Relaxed structures from a DFT study of gaseous SnMe(NMe2)2; name: bis(dimethylamido)(methyl)tin

They can include metastable forms and fragments. An ion may have rearranged or come apart. Learned potentials proposed many of the starting structures.

The neutral form of SnMe(NMe2)2 (5 C, 15 H, 2 N and 1 Sn atoms, doublet), relaxed in ωB97X-D3(BJ):
23
pbc="F F F"
Sn 0.147 -0.975 -0.456
C -0.271 -0.686 -2.553
H -0.64 0.341 -2.698
H 0.656 -0.814 -3.13
H -1.02 -1.404 -2.917
C -2.756 -0.162 -0.095
N -1.455 -0.204 0.543
C -1.556 -0.38 1.979
H -2.653 -0.051 -1.185
H -3.337 0.707 0.271
H -3.368 -1.068 0.1
H -2.118 -1.294 2.265
H -0.556 -0.448 2.436
H -2.075 0.482 2.442
C 2.97 0.083 -0.512
N 1.624 0.395 -0.074
C 1.598 1.191 1.136
H 3.561 -0.475 0.244
H 2.946 -0.523 -1.433
H 3.524 1.013 -0.741
H 2.054 0.681 2.011
H 0.562 1.46 1.388
H 2.161 2.131 0.98

The cation of SnMe(NMe2)2 (5 C, 15 H, 2 N and 1 Sn atoms, charge +1, singlet), relaxed in ωB97X-D3(BJ):
23
pbc="F F F"
Sn 0.043 -0.119 -0.659
C 0.168 -0.503 -2.714
H -0.497 0.187 -3.251
H 1.203 -0.361 -3.049
H -0.149 -1.539 -2.904
C -2.833 0.575 -0.664
N -1.668 0.265 0.165
C -1.925 0.317 1.602
H -2.592 0.499 -1.735
H -3.193 1.599 -0.467
H -3.654 -0.13 -0.449
H -2.811 -0.296 1.839
H -1.08 -0.089 2.172
H -2.12 1.349 1.937
C 1.72 0.343 1.821
N 1.634 -0.145 0.447
C 2.875 -0.732 -0.06
H 2.596 1.005 1.922
H 0.831 0.928 2.091
H 1.831 -0.489 2.537
H 3.692 0.008 -0.022
H 2.761 -1.063 -1.103
H 3.168 -1.607 0.544

The anion of SnMe(NMe2)2 (5 C, 15 H, 2 N and 1 Sn atoms, charge -1, singlet), relaxed in ωB97X-D3(BJ):
23
pbc="F F F"
Sn 0.378 -1.415 -0.826
C -0.581 -0.497 -2.602
H -0.756 0.587 -2.499
H 0.075 -0.652 -3.477
H -1.549 -0.987 -2.813
C -2.183 0.112 0.304
N -1.249 -0.963 0.492
C -1.021 -1.212 1.889
H -2.335 0.318 -0.767
H -1.866 1.071 0.783
H -3.184 -0.129 0.737
H -1.956 -1.498 2.427
H -0.301 -2.04 2.02
H -0.605 -0.33 2.438
C 2.735 0.052 0.489
N 1.633 0.276 -0.408
C 1.027 1.557 -0.158
H 2.458 0.128 1.572
H 3.159 -0.956 0.335
H 3.56 0.787 0.332
H 0.642 1.67 0.885
H 0.174 1.725 -0.835
H 1.745 2.396 -0.318
